Relaxed surfaces of Sr2NaO5 (C2/m)

Miller indices refer to the conventional cell with roughly a = 7.5 Å, b = 3.6 Å, c = 16.8 Å, beta = 103.8°. A slab's termination, or an adsorbate's site, needn't be the most stable one. Unless it was free, the lattice is the bulk crystal's, which may come from another functional.

A (20-3) slab (6 Na, 30 O and 12 Sr atoms), relaxed in r2SCAN with the first 16 atoms held:
48
Lattice="3.5493 0 0 -1.7746 17.8964 0 0 0 24.6834" pbc="T T F"
O 1.775 5.233 11.157
Na 0 6.725 11.288
O 1.775 1.822 11.388
O 0 16.209 11.599
O 0 12.66 11.816
Sr 0 3.672 12.014
O 0 8.921 12.109
Sr 0 0.141 12.239
Sr 1.775 14.511 12.445
O 1.775 5.73 12.574
Sr 1.775 10.98 12.669
O 1.775 1.992 12.868
O 0 16.339 13.084
O 0 12.83 13.296
Na 1.775 7.926 13.395
O 0 9.419 13.526
O 0 6.906 7.628
Na 1.775 8.387 7.766
O 0 3.466 7.921
O 1.775 17.838 8.141
O 1.775 14.292 8.327
Sr 1.775 5.315 8.599
O 1.775 10.618 8.62
Sr 1.775 1.765 8.845
Sr 0 16.118 9.042
O 0 7.297 9.092
Sr 0 12.575 9.228
O 0 3.6 9.417
O 0 0.032 9.641
O 1.775 14.4 9.827
Na 0 9.534 9.918
O 1.775 11.003 10.081
O 0 3.649 14.602
Na 1.775 5.118 14.766
O 0 0.252 14.856
O 1.775 14.62 15.042
O 1.775 11.051 15.267
Sr 1.775 2.076 15.456
O 1.775 7.355 15.592
Sr 0 16.43 15.641
Sr 0 12.887 15.839
O 0 4.033 16.063
Sr 0 9.337 16.085
O 0 0.359 16.356
O 1.775 14.711 16.542
O 1.775 11.186 16.762
Na 0 6.265 16.917
O 1.775 7.746 17.055

A (001) slab (2 Na, 10 O and 4 Sr atoms), relaxed in r2SCAN with the first 6 atoms held:
16
Lattice="3.5493 0 0 1.7746 3.8191 0 0 0 29.6191" pbc="T T F"
O 1.775 1.492 12.097
Sr 3.549 2.977 13.257
O 3.549 0.645 14.436
O 1.775 3.174 15.183
Sr 1.775 0.842 16.362
O 3.549 2.327 17.522
Na 1.775 3.149 7.704
O 1.775 0.856 7.998
O 3.549 3.66 9.115
Sr 3.549 1.274 10.158
O 1.775 2.762 11.318
O 3.549 1.057 18.301
Sr 1.775 2.545 19.461
O 1.775 0.159 20.504
O 3.549 2.963 21.621
Na 3.549 0.67 21.915

A (10-2) slab (8 Na, 40 O and 16 Sr atoms), relaxed in r2SCAN with the first 26 atoms held:
64
Lattice="3.5493 0 0 0 19.8226 0 0 0 27.7868" pbc="T T F"
Sr 0 7.951 11.732
Na 0 4.817 11.914
O 1.775 16.779 11.994
Sr 0 11.467 12.127
O 1.775 6.265 12.303
O 1.775 0.355 12.362
Sr 0 14.975 12.539
O 1.775 9.663 12.671
Na 0 1.802 12.751
Sr 0 18.491 12.934
O 1.775 13.155 13.075
O 1.775 16.688 13.481
O 1.775 0.598 13.844
O 0 3.821 13.943
O 0 7.553 14.306
O 0 11.086 14.712
Sr 1.775 5.751 14.853
Na 1.775 2.617 15.036
O 0 14.578 15.116
Sr 1.775 9.266 15.248
O 0 4.064 15.425
O 0 17.977 15.484
Sr 1.775 12.775 15.66
O 0 7.463 15.793
Na 1.775 19.424 15.873
Sr 1.775 16.29 16.055
O 0 8.436 7.799
O 0 12.022 8.056
O 0 15.512 8.468
Na 1.775 7.205 8.662
Sr 1.775 10.183 8.65
O 0 18.99 8.868
Sr 1.775 13.657 9.064
O 0 2.567 9.19
O 0 8.495 9.308
Sr 1.775 17.139 9.472
O 0 11.875 9.552
Na 1.775 3.887 9.703
Sr 1.775 0.812 9.853
O 0 15.345 9.961
O 0 18.853 10.364
O 0 2.696 10.701
O 1.775 5.946 10.813
O 1.775 9.786 11.196
O 1.775 13.309 11.596
O 0 10.932 16.191
O 0 14.455 16.591
O 0 18.296 16.974
O 1.775 1.723 17.085
O 1.775 5.389 17.423
O 1.775 8.897 17.826
Sr 0 3.607 17.934
Na 0 0.532 18.083
O 1.775 12.367 18.235
Sr 0 7.103 18.315
O 1.775 15.746 18.479
O 1.775 1.852 18.597
Sr 0 10.584 18.722
O 1.775 5.252 18.919
Sr 0 14.059 19.137
Na 0 17.037 19.125
O 1.775 8.73 19.319
O 1.775 12.22 19.731
O 1.775 15.806 19.987
